Relaxed structures from a DFT study of Li on Nb's site at the top of the slip by 1/2[1-11] on (110) in Nb (Im-3m)

They can include metastable forms and reference structures, such as a clean host or a free molecule. Learned potentials proposed many of the starting structures, and made any amorphous part.

A guest at one site (LiNb107), relaxed in r2SCAN with the slip held:
108
Lattice="7.6295 -5.3949 0 1.9074 10.7897 0 -1.4305 0 21.1812" pbc="T T T"
Nb 5.723 -4.049 1.083
Nb 1.914 -1.35 1.083
Nb 4.775 -1.353 1.077
Nb 7.625 -1.348 1.089
Nb 0.956 1.35 1.079
Nb 3.818 1.344 1.078
Nb 6.678 1.353 1.094
Nb 2.85 4.047 1.093
Nb 5.714 4.049 1.082
Nb 8.585 4.048 1.085
Nb 1.908 6.746 1.095
Nb 4.767 6.743 1.084
Nb 3.819 -2.7 3.407
Nb 6.694 -2.709 3.442
Nb 0.004 -0.003 3.434
Nb 2.865 0 3.431
Nb 5.725 -0.011 3.433
Nb 1.915 2.699 3.417
Nb 4.763 2.7 3.42
Nb 7.614 2.699 3.418
Nb 0.95 5.399 3.444
Nb 3.808 5.408 3.436
Nb 6.677 5.391 3.434
Nb 2.851 8.101 3.442
Nb 5.725 -4.025 5.747
Nb 1.915 -1.377 5.745
Nb 0.992 1.326 5.741
Nb 3.83 1.332 5.738
Nb 2.853 4.03 5.748
Nb 5.7 4.063 5.742
Nb 8.546 4.068 5.737
Nb 4.793 -1.354 5.756
Nb 7.644 -1.356 5.769
Nb 6.675 1.372 5.752
Nb 4.751 6.745 5.762
Nb 1.889 6.755 5.769
Li 0.003 -0.018 8.024
Nb 3.822 -2.698 8.086
Nb 6.74 -2.675 8.095
Nb 2.885 -0.085 8.063
Nb 5.735 0.02 8.111
Nb 1.934 2.633 8.089
Nb 4.765 2.705 8.08
Nb 7.601 2.765 8.087
Nb 0.946 5.399 8.115
Nb 3.792 5.387 8.112
Nb 6.657 5.474 8.066
Nb 2.805 8.066 8.085
Nb 1.413 0.049 10.528
Nb 8.121 5.357 10.53
Nb 5.264 -2.734 10.559
Nb 4.259 0.001 10.577
Nb 7.146 -0.038 10.606
Nb 6.198 2.646 10.595
Nb 0.49 2.729 10.612
Nb 3.346 2.744 10.597
Nb 2.392 5.423 10.608
Nb 5.279 5.391 10.575
Nb 1.415 8.061 10.605
Nb 4.268 8.135 10.555
Nb 6.19 -1.358 12.925
Nb 3.33 -1.347 12.913
Nb -0.49 1.338 12.907
Nb 2.378 1.349 12.913
Nb 5.238 1.341 12.926
Nb 7.157 4.045 12.911
Nb 1.434 4.051 12.945
Nb 4.306 4.051 12.926
Nb 0.479 6.739 12.947
Nb 6.203 6.743 12.915
Nb 3.347 6.754 12.927
Nb 2.39 9.453 12.904
Nb 5.242 -2.697 15.232
Nb 1.424 0.006 15.237
Nb 4.286 0.004 15.237
Nb 0.475 2.699 15.245
Nb 6.203 2.697 15.25
Nb 5.252 5.389 15.239
Nb 8.111 5.393 15.237
Nb 1.435 8.093 15.247
Nb 4.287 8.092 15.231
Nb 7.15 0 15.254
Nb 3.34 2.695 15.252
Nb 2.386 5.394 15.255
Nb 3.339 -1.351 17.578
Nb 6.193 -1.343 17.589
Nb -0.477 1.351 17.585
Nb 2.383 1.351 17.59
Nb 5.245 1.351 17.593
Nb 1.424 4.049 17.597
Nb 4.292 4.043 17.594
Nb 7.154 4.044 17.593
Nb 0.477 6.744 17.601
Nb 3.34 6.74 17.591
Nb 6.202 6.741 17.581
Nb 2.389 9.439 17.582
Nb 5.247 -2.702 19.92
Nb 1.432 -0.001 19.918
Nb 4.287 -0.004 19.93
Nb 7.148 0.004 19.934
Nb 0.475 2.701 19.926
Nb 3.333 2.698 19.929
Nb 6.198 2.698 19.935
Nb 2.382 5.4 19.938
Nb 5.248 5.391 19.925
Nb 8.11 5.393 19.919
Nb 1.436 8.096 19.928
Nb 4.295 8.088 19.922

A guest at one site (LiNb107), relaxed in r2SCAN with the slip held:
108
Lattice="7.6295 -5.3949 0 1.9074 10.7897 0 -1.4305 0 21.1812" pbc="T T T"
Nb 5.732 -4.057 1.097
Nb 1.902 -1.348 1.096
Nb 4.768 -1.35 1.062
Nb 7.637 -1.35 1.093
Nb 0.958 1.348 1.092
Nb 3.805 1.359 1.094
Nb 6.673 1.35 1.087
Nb 2.859 4.049 1.071
Nb 5.719 4.048 1.092
Nb 8.583 4.043 1.074
Nb 1.908 6.742 1.086
Nb 4.771 6.744 1.087
Nb 3.812 -2.704 3.442
Nb 6.672 -2.699 3.416
Nb 0.001 -0.002 3.417
Nb 2.862 0.002 3.419
Nb 5.725 0.006 3.441
Nb 1.903 2.698 3.415
Nb 4.764 2.698 3.432
Nb 7.64 2.708 3.427
Nb 0.952 5.387 3.427
Nb 3.806 5.385 3.425
Nb 6.683 5.396 3.433
Nb 2.864 8.099 3.43
Nb 5.719 -4.044 5.743
Nb 7.616 -1.363 5.736
Nb 1.915 -1.337 5.738
Nb 4.767 -1.348 5.738
Nb 6.681 1.348 5.742
Nb 3.819 1.352 5.736
Nb 5.723 4.047 5.743
Nb 1.908 6.739 5.737
Nb 4.764 6.742 5.743
Li 0.96 1.356 5.751
Nb 2.851 4.037 5.75
Nb 8.592 4.051 5.751
Nb 3.814 -2.698 8.06
Nb 6.67 -2.701 8.089
Nb 0.018 -0.036 8.07
Nb 2.866 0.001 8.082
Nb 5.723 0.006 8.058
Nb 1.892 2.728 8.082
Nb 4.759 2.7 8.08
Nb 7.637 2.7 8.081
Nb 0.947 5.394 8.085
Nb 3.807 5.394 8.084
Nb 6.684 5.395 8.081
Nb 2.867 8.09 8.081
Nb 5.249 -2.693 10.582
Nb 1.415 -0.012 10.567
Nb 4.284 0 10.577
Nb 7.14 0.013 10.577
Nb 0.485 2.71 10.573
Nb 3.336 2.688 10.59
Nb 6.193 2.703 10.579
Nb 2.386 5.384 10.589
Nb 5.259 5.392 10.579
Nb 8.116 5.407 10.585
Nb 1.43 8.093 10.586
Nb 4.299 8.079 10.576
Nb 3.338 -1.352 12.925
Nb 6.195 -1.34 12.927
Nb 2.378 1.343 12.931
Nb -0.475 1.354 12.93
Nb 5.238 1.351 12.926
Nb 1.428 4.047 12.924
Nb 4.293 4.049 12.934
Nb 7.157 4.044 12.929
Nb 0.476 6.742 12.924
Nb 3.342 6.74 12.925
Nb 6.207 6.744 12.928
Nb 2.386 9.436 12.926
Nb 5.245 -2.695 15.245
Nb 1.433 -0.005 15.246
Nb 4.286 0 15.247
Nb 7.146 0.007 15.242
Nb 0.475 2.701 15.247
Nb 3.337 2.7 15.249
Nb 6.198 2.7 15.248
Nb 2.384 5.395 15.244
Nb 5.249 5.393 15.249
Nb 8.112 5.393 15.248
Nb 1.432 8.088 15.246
Nb 4.295 8.087 15.244
Nb 3.339 -1.349 17.594
Nb 6.197 -1.348 17.588
Nb -0.477 1.346 17.591
Nb 5.239 1.348 17.599
Nb 2.379 1.353 17.588
Nb 4.289 4.048 17.593
Nb 7.155 4.041 17.595
Nb 1.427 4.052 17.59
Nb 0.476 6.744 17.587
Nb 3.343 6.745 17.599
Nb 6.206 6.741 17.593
Nb 2.389 9.437 17.592
Nb 5.246 -2.698 19.933
Nb 1.435 -0.002 19.932
Nb 4.29 0.003 19.929
Nb 7.145 0 19.929
Nb 0.475 2.698 19.922
Nb 3.336 2.7 19.931
Nb 6.2 2.7 19.937
Nb 2.381 5.394 19.935
Nb 5.246 5.396 19.932
Nb 8.11 5.392 19.925
Nb 1.433 8.09 19.933
Nb 4.294 8.09 19.93

A guest at one site (LiNb107), relaxed in r2SCAN with the slip held:
108
Lattice="7.6295 -5.3949 0 1.9074 10.7897 0 -1.4305 0 21.1812" pbc="T T T"
Nb 5.723 -4.043 1.07
Nb 1.91 -1.357 1.072
Nb 7.629 -1.356 1.091
Nb 4.778 -1.345 1.102
Nb 0.96 1.342 1.081
Nb 3.813 1.339 1.091
Nb 6.681 1.362 1.083
Nb 2.852 4.036 1.084
Nb 8.573 4.048 1.076
Nb 5.723 4.058 1.093
Nb 4.765 6.742 1.101
Nb 1.907 6.753 1.092
Nb 3.817 -2.7 3.416
Nb 6.686 -2.701 3.421
Li -0.004 -0.005 3.406
Nb 2.86 -0.007 3.415
Nb 5.726 0 3.425
Nb 1.919 2.706 3.426
Nb 4.767 2.697 3.431
Nb 7.617 2.693 3.426
Nb 0.953 5.397 3.429
Nb 3.809 5.397 3.423
Nb 6.676 5.4 3.422
Nb 2.857 8.097 3.422
Nb 5.723 -4.04 5.732
Nb 1.909 -1.357 5.735
Nb 4.779 -1.35 5.713
Nb 7.636 -1.357 5.739
Nb 0.962 1.343 5.727
Nb 3.813 1.34 5.737
Nb 6.68 1.358 5.746
Nb 2.853 4.038 5.747
Nb 5.721 4.054 5.737
Nb 8.58 4.054 5.731
Nb 4.758 6.743 5.712
Nb 1.901 6.755 5.738
Nb 3.814 -2.698 8.085
Nb 6.69 -2.703 8.071
Nb 0.001 -0.002 8.062
Nb 2.859 -0.012 8.063
Nb 5.726 -0.003 8.082
Nb 1.917 2.686 8.096
Nb 4.77 2.697 8.083
Nb 7.62 2.714 8.093
Nb 0.952 5.396 8.087
Nb 3.811 5.398 8.081
Nb 6.679 5.408 8.063
Nb 2.844 8.095 8.071
Nb 5.245 -2.698 10.575
Nb 1.421 0.007 10.577
Nb 4.279 0.003 10.576
Nb 7.148 -0.001 10.591
Nb 0.471 2.706 10.584
Nb 3.339 2.705 10.589
Nb 6.202 2.687 10.586
Nb 2.388 5.396 10.587
Nb 5.257 5.389 10.575
Nb 8.114 5.391 10.576
Nb 1.437 8.088 10.586
Nb 4.291 8.092 10.571
Nb 3.336 -1.347 12.927
Nb 6.192 -1.345 12.931
Nb 2.382 1.349 12.928
Nb -0.48 1.35 12.929
Nb 5.244 1.35 12.932
Nb 1.429 4.045 12.936
Nb 4.292 4.049 12.931
Nb 7.157 4.044 12.931
Nb 0.48 6.74 12.935
Nb 3.344 6.742 12.927
Nb 6.197 6.744 12.926
Nb 2.39 9.439 12.926
Nb 5.243 -2.695 15.245
Nb 1.427 0.003 15.244
Nb 0.475 2.702 15.249
Nb 3.337 2.699 15.249
Nb 5.251 5.392 15.246
Nb 8.108 5.393 15.242
Nb 1.433 8.089 15.247
Nb 4.293 8.091 15.245
Nb 4.285 0.002 15.255
Nb 7.15 0.001 15.251
Nb 6.201 2.695 15.254
Nb 2.388 5.393 15.258
Nb 3.338 -1.347 17.591
Nb 6.193 -1.346 17.601
Nb -0.478 1.347 17.586
Nb 2.384 1.346 17.597
Nb 5.246 1.356 17.608
Nb 1.426 4.04 17.608
Nb 7.157 4.049 17.592
Nb 4.29 4.05 17.6
Nb 0.479 6.742 17.601
Nb 3.339 6.74 17.593
Nb 6.197 6.747 17.593
Nb 2.39 9.435 17.595
Nb 5.26 -2.7 19.938
Nb 1.426 0.003 19.938
Nb 4.29 0.001 19.939
Nb 7.15 0.002 19.941
Nb 0.477 2.691 19.922
Nb 3.333 2.698 19.938
Nb 6.195 2.705 19.921
Nb 2.382 5.395 19.939
Nb 5.252 5.39 19.939
Nb 8.11 5.393 19.936
Nb 1.422 8.094 19.939
Nb 4.295 8.091 19.913

A guest at one site (LiNb107), relaxed in r2SCAN with the slip held:
108
Lattice="7.6295 -5.3949 0 1.9074 10.7897 0 -1.4305 0 21.1812" pbc="T T T"
Nb 5.717 -4.04 1.08
Nb 1.908 -1.357 1.079
Nb 4.767 -1.347 1.082
Nb 7.626 -1.343 1.074
Nb 3.82 1.347 1.076
Li 0.954 1.35 1.086
Nb 6.68 1.354 1.082
Nb 2.864 4.048 1.081
Nb 5.724 4.046 1.078
Nb 8.581 4.043 1.08
Nb 1.907 6.742 1.077
Nb 4.765 6.738 1.081
Nb 3.81 -2.701 3.401
Nb 6.672 -2.694 3.424
Nb -0.005 0.001 3.419
Nb 2.863 -0.001 3.425
Nb 5.725 0.003 3.401
Nb 1.912 2.697 3.425
Nb 4.766 2.692 3.413
Nb 7.639 2.707 3.422
Nb 0.949 5.387 3.413
Nb 3.807 5.384 3.421
Nb 6.68 5.401 3.415
Nb 2.865 8.098 3.415
Nb 5.727 -4.053 5.726
Nb 7.634 -1.352 5.727
Nb 1.902 -1.346 5.728
Nb 4.767 -1.35 5.75
Nb 6.676 1.349 5.731
Nb 0.95 1.35 5.723
Nb 3.811 1.358 5.724
Nb 2.863 4.047 5.745
Nb 5.724 4.046 5.733
Nb 8.583 4.047 5.746
Nb 1.908 6.742 5.73
Nb 4.77 6.742 5.731
Nb 3.815 -2.694 8.085
Nb 6.676 -2.699 8.081
Nb 0.004 -0.003 8.085
Nb 2.863 0.003 8.077
Nb 5.721 -0.004 8.084
Nb 1.905 2.701 8.083
Nb 4.769 2.697 8.081
Nb 7.63 2.7 8.078
Nb 0.946 5.398 8.078
Nb 3.812 5.393 8.078
Nb 6.676 5.392 8.082
Nb 2.867 8.09 8.077
Nb 5.244 -2.696 10.586
Nb 1.433 -0.003 10.585
Nb 4.288 -0.001 10.587
Nb 7.151 0.003 10.583
Nb 0.475 2.699 10.586
Nb 3.339 2.697 10.585
Nb 6.2 2.7 10.586
Nb 2.386 5.394 10.583
Nb 5.246 5.394 10.585
Nb 8.107 5.397 10.588
Nb 1.43 8.092 10.583
Nb 4.292 8.088 10.582
Nb 3.337 -1.349 12.933
Nb 6.199 -1.348 12.931
Nb -0.477 1.348 12.932
Nb 5.241 1.348 12.937
Nb 2.381 1.351 12.931
Nb 1.431 4.049 12.931
Nb 4.291 4.047 12.931
Nb 7.154 4.043 12.935
Nb 0.476 6.742 12.929
Nb 3.342 6.745 12.936
Nb 6.203 6.743 12.933
Nb 2.384 9.44 12.931
Nb 4.291 0.002 15.248
Nb 0.477 2.698 15.247
Nb 4.292 8.09 15.25
Nb 5.245 -2.697 15.254
Nb 1.432 -0.003 15.252
Nb 7.148 0.001 15.253
Nb 3.338 2.698 15.254
Nb 6.2 2.701 15.257
Nb 2.382 5.392 15.256
Nb 5.245 5.397 15.254
Nb 8.109 5.394 15.252
Nb 1.433 8.089 15.254
Nb 3.34 -1.348 17.578
Nb 6.208 -1.349 17.607
Nb -0.472 1.347 17.607
Nb 2.375 1.354 17.608
Nb 5.239 1.35 17.599
Nb 1.43 4.046 17.584
Nb 4.289 4.048 17.599
Nb 7.151 4.044 17.586
Nb 0.475 6.743 17.598
Nb 3.341 6.745 17.599
Nb 6.209 6.737 17.607
Nb 2.379 9.442 17.606
Nb 5.241 -2.693 19.923
Nb 1.435 -0.006 19.926
Nb 4.294 0.006 19.949
Nb 7.149 -0.005 19.931
Nb 0.477 2.693 19.93
Nb 3.333 2.692 19.933
Nb 6.205 2.71 19.926
Nb 2.377 5.384 19.924
Nb 5.251 5.401 19.933
Nb 8.105 5.396 19.926
Nb 1.434 8.099 19.931
Nb 4.289 8.089 19.95

A guest at one site (LiNb107), relaxed in r2SCAN with the slip held:
108
Lattice="7.6295 -5.3949 0 1.9074 10.7897 0 -1.4305 0 21.1812" pbc="T T T"
Nb 5.72 -4.048 1.06
Nb 4.771 -1.353 1.08
Nb 1.905 -1.347 1.077
Nb 7.631 -1.346 1.058
Nb 3.821 1.347 1.081
Nb 6.672 1.343 1.073
Nb 0.952 1.354 1.078
Nb 2.859 4.041 1.072
Nb 5.714 4.035 1.081
Nb 8.585 4.05 1.073
Nb 4.77 6.75 1.074
Nb 1.914 6.753 1.081
Nb 3.806 -2.694 3.409
Nb 6.676 -2.698 3.434
Nb 0.007 -0.005 3.407
Nb 2.86 0 3.41
Nb 5.715 0.006 3.407
Nb 1.914 2.694 3.408
Nb 4.771 2.697 3.428
Nb 7.631 2.697 3.416
Nb 0.951 5.393 3.414
Nb 3.815 5.395 3.414
Nb 6.678 5.396 3.416
Nb 2.86 8.094 3.428
Nb 5.721 -4.048 5.739
Nb 1.908 -1.346 5.74
Nb 4.768 -1.35 5.733
Nb 7.629 -1.348 5.737
Nb 3.813 1.347 5.74
Nb 6.677 1.346 5.735
Nb 0.951 1.35 5.735
Nb 2.859 4.047 5.733
Nb 5.721 4.043 5.731
Nb 8.583 4.048 5.736
Nb 1.91 6.747 5.732
Nb 4.773 6.743 5.734
Nb 3.816 -2.697 8.084
Nb 6.676 -2.698 8.082
Nb 0.002 -0.001 8.085
Nb 2.862 0.002 8.086
Nb 5.721 0.002 8.083
Nb 1.906 2.7 8.084
Nb 4.767 2.697 8.083
Nb 7.629 2.696 8.086
Nb 0.952 5.394 8.08
Nb 3.815 5.394 8.085
Nb 6.678 5.395 8.082
Nb 2.86 8.092 8.083
Nb 5.245 -2.697 10.589
Nb 1.429 -0.002 10.585
Nb 4.289 0.001 10.586
Nb 7.15 -0.001 10.589
Nb 0.476 2.697 10.587
Nb 3.339 2.698 10.588
Nb 6.2 2.699 10.585
Nb 2.384 5.396 10.586
Nb 5.247 5.396 10.591
Nb 8.108 5.393 10.588
Nb 1.432 8.093 10.588
Nb 4.293 8.09 10.587
Nb 3.341 -1.35 12.936
Nb 6.2 -1.347 12.932
Nb -0.477 1.35 12.937
Nb 2.383 1.346 12.931
Nb 5.246 1.347 12.935
Nb 1.426 4.046 12.937
Nb 4.289 4.043 12.939
Nb 7.152 4.049 12.936
Nb 0.478 6.747 12.94
Nb 3.34 6.743 12.938
Nb 6.199 6.743 12.934
Nb 2.386 9.442 12.931
Nb 5.245 -2.697 15.236
Nb 3.339 2.696 15.243
Nb 1.428 8.093 15.243
Nb 1.432 0 15.261
Nb 4.284 0.005 15.264
Nb 7.15 -0.001 15.255
Nb 0.486 2.694 15.262
Nb 6.197 2.698 15.255
Nb 2.384 5.395 15.257
Nb 5.248 5.397 15.256
Nb 8.113 5.389 15.264
Nb 4.285 8.096 15.263
Nb 3.34 -1.354 17.593
Nb 6.201 -1.347 17.611
Nb 2.387 1.347 17.594
Nb 5.243 1.345 17.598
Nb -0.48 1.353 17.591
Nb 1.429 4.04 17.597
Nb 4.285 4.036 17.59
Nb 7.157 4.051 17.598
Nb 3.34 6.748 17.598
Nb 6.198 6.741 17.613
Nb 0.485 6.755 17.59
Nb 2.378 9.443 17.59
Nb 5.245 -2.697 19.926
Li 1.431 0 19.926
Nb 4.3 -0.001 19.923
Nb 7.156 0.002 19.924
Nb 0.478 2.707 19.927
Nb 3.342 2.7 19.926
Nb 6.199 2.697 19.926
Nb 2.384 5.395 19.926
Nb 5.242 5.393 19.928
Nb 8.098 5.396 19.929
Nb 1.427 8.09 19.926
Nb 4.291 8.083 19.925
